Relaxed structures: Cs4BeAs2

In Cs4BeAs2, every As atom was replaced by Sb or Bi. Each began in the structure of Cs4BeAs2, and the atoms and the lattice relaxed within its symmetry.

Cs4BeSb2 (R-3m), held on the lattice of Cs4BeAs2, relaxed in LDA (GPAW):
{"group": "R-3m", "cell": {"a": 5.971, "c": 26.54}, "sites": [["Be", "3a", 0, 0, 0], ["Cs", "6c", 0, 0, 0.212], ["Cs", "6c", 0, 0, 0.3634], ["Sb", "6c", 0, 0, 0.0823]]}
